Relaxed surfaces of HfTaAs (Pnma)

Miller indices refer to the conventional cell with roughly a = 7.1 Å, b = 3.6 Å, c = 8.5 Å. A slab's termination, or an adsorbate's site, needn't be the most stable one. Unless it was free, the lattice is the bulk crystal's, which may come from another functional.

A (210) slab (20 As, 20 Hf and 20 Ta atoms), relaxed in r2SCAN:
60
Lattice="8.5134 0 0 0 10.0169 0 0 0 26.3533" pbc="T T F"
As 1.042 0.48 7.449
As 3.215 5.488 7.449
Hf 2.656 2.819 7.907
Hf 1.601 7.827 7.907
Ta 0.599 4.98 8.236
Ta 3.658 9.989 8.236
Ta 8.061 2.499 8.321
Ta 4.709 7.507 8.321
As 5.466 1.833 8.471
As 7.305 6.842 8.471
Hf 5.675 4.564 8.65
Hf 7.095 9.573 8.65
As 1.229 3.134 10.125
As 3.028 8.142 10.125
Hf 1.392 0.392 10.238
Hf 2.865 5.4 10.238
Ta 3.777 2.549 10.61
Ta 0.48 7.558 10.61
Ta 7.996 4.982 10.71
Ta 4.774 9.99 10.71
Hf 7.058 2.091 11.059
Hf 5.712 7.099 11.059
As 5.478 4.368 11.327
As 7.292 9.376 11.327
As 3.031 0.697 12.528
As 1.226 5.706 12.528
Hf 1.408 2.975 12.79
Hf 2.849 7.983 12.79
Ta 0.504 0.113 13.116
Ta 3.753 5.121 13.116
Ta 4.76 2.509 13.237
Ta 8.01 7.518 13.237
Hf 7.106 4.656 13.563
Hf 5.664 9.664 13.563
As 7.287 1.925 13.825
As 5.483 6.933 13.825
As 3.035 3.263 15.026
As 1.222 8.271 15.026
Hf 2.801 0.532 15.294
Hf 1.456 5.54 15.294
Ta 0.517 2.649 15.643
Ta 3.74 7.657 15.643
Ta 8.034 0.073 15.743
Ta 4.736 5.081 15.743
Hf 5.649 2.231 16.115
Hf 7.121 7.239 16.115
As 7.285 4.497 16.229
As 5.486 9.505 16.229
Hf 2.838 3.066 17.704
Hf 1.419 8.075 17.704
As 1.209 0.789 17.883
As 3.048 5.797 17.883
Ta 3.804 0.123 18.032
Ta 0.453 5.132 18.032
Ta 7.915 2.65 18.118
Ta 4.855 7.659 18.118
Hf 5.858 4.812 18.446
Hf 6.912 9.82 18.446
As 5.299 2.142 18.904
As 7.471 7.151 18.904

A (001) slab (8 As, 8 Hf and 8 Ta atoms), relaxed in r2SCAN:
24
Lattice="3.5692 0 0 0 7.0273 0 0 0 30.5798" pbc="T T F"
As 2.677 1.754 7.618
Hf 0.892 3.819 7.747
Ta 2.677 6.096 8.397
Ta 0.892 0.973 9.387
As 0.892 5.323 10.116
Hf 2.677 3.222 10.312
Hf 2.677 6.731 11.732
As 0.892 1.802 11.91
Ta 0.892 4.473 12.651
Ta 2.677 2.528 13.667
As 2.677 5.193 14.399
Hf 0.892 0.249 14.567
Hf 0.892 3.762 16.013
As 2.677 1.679 16.181
Ta 2.677 6.042 16.913
Ta 0.892 0.959 17.928
As 0.892 5.316 18.67
Hf 2.677 3.217 18.848
Hf 2.677 6.736 20.268
As 0.892 1.809 20.464
Ta 0.892 4.487 21.193
Ta 2.677 2.582 22.182
Hf 0.892 0.306 22.833
As 2.677 5.267 22.962

A (101) slab (8 As, 8 Hf and 8 Ta atoms), relaxed in r2SCAN:
24
Lattice="3.5692 0 0 0 11.039 0 0 0 24.6123" pbc="T T F"
As 0.892 8.544 7.431
Hf 2.677 10.606 7.836
Hf 0.892 5.643 8.169
Ta 2.677 3.192 8.532
As 0.892 1.279 8.947
Ta 2.677 7.77 9.216
Ta 0.892 9.818 10.012
As 2.677 5.327 10.207
Ta 0.892 3.468 10.603
Hf 2.677 0.904 11.172
Hf 0.892 6.795 11.665
As 2.677 8.942 11.711
As 0.892 2.097 12.901
Hf 2.677 4.244 12.947
Hf 0.892 10.135 13.441
Ta 2.677 7.571 14.01
As 0.892 5.712 14.405
Ta 2.677 1.221 14.6
Ta 0.892 3.269 15.397
As 2.677 9.76 15.665
Ta 0.892 7.847 16.081
Hf 2.677 5.396 16.443
Hf 0.892 0.433 16.776
As 2.677 2.495 17.181

A (112) slab (20 As, 20 Hf and 20 Ta atoms), relaxed in r2SCAN:
60
Lattice="7.8817 0 0 3.2326 10.6294 0 0 0 26.6335" pbc="T T F"
As 4.365 1.892 7.392
As 10.914 10.053 7.606
Ta 5.91 3.873 7.785
As 4.964 6.203 8.006
Hf 1.834 1.234 8.097
Ta 2.679 7.523 8.263
Hf 7.698 6.6 8.356
Ta 5.265 8.739 8.4
Hf 8.143 9.834 8.382
As 8.368 3.752 8.523
Hf 3.088 4.385 8.607
Ta 6.794 1.59 8.953
Ta 4.271 2.093 10.091
As 6.09 10.528 10.098
As 9.199 8.183 10.288
Hf 6.205 4.579 10.535
Hf 3.417 10.028 10.459
Ta 9.038 5.615 10.729
Ta 3.734 6.873 10.702
Hf 6.549 7.958 10.943
Hf 1.409 2.496 11.033
As 3.551 4.347 11.296
As 6.647 1.984 11.495
Ta 8.442 10.437 11.464
Ta 2.669 0.202 12.643
As 4.44 8.663 12.592
As 7.61 6.271 12.815
Hf 9.664 8.141 13.017
Hf 4.58 2.695 13.239
Ta 7.418 3.747 13.3
Ta 2.08 4.977 13.334
Hf 4.918 6.029 13.395
Hf 7.716 0.583 13.616
As 1.888 2.453 13.819
As 5.059 0.061 14.041
Ta 6.829 8.522 13.99
As 2.851 6.74 15.139
Ta 4.288 8.916 15.169
As 5.947 4.377 15.337
Hf 8.089 6.228 15.6
Hf 2.949 0.766 15.691
Ta 5.764 1.851 15.931
Ta 8.342 3.109 15.904
Hf 3.293 4.145 16.098
Hf 9.314 9.325 16.174
As 0.299 0.541 16.345
Ta 5.227 6.631 16.543
As 6.641 8.825 16.535
Ta 2.704 7.134 17.681
Hf 6.41 4.339 18.027
As 9.012 4.972 18.11
Ta 7.465 10.614 18.233
Hf 1.8 2.124 18.278
Hf 4.588 9.519 18.251
Ta 6.819 1.201 18.371
Hf 7.664 7.49 18.537
As 4.534 2.521 18.627
Ta 3.588 4.851 18.849
As 9.698 9.301 19.027
As 5.133 6.832 19.242
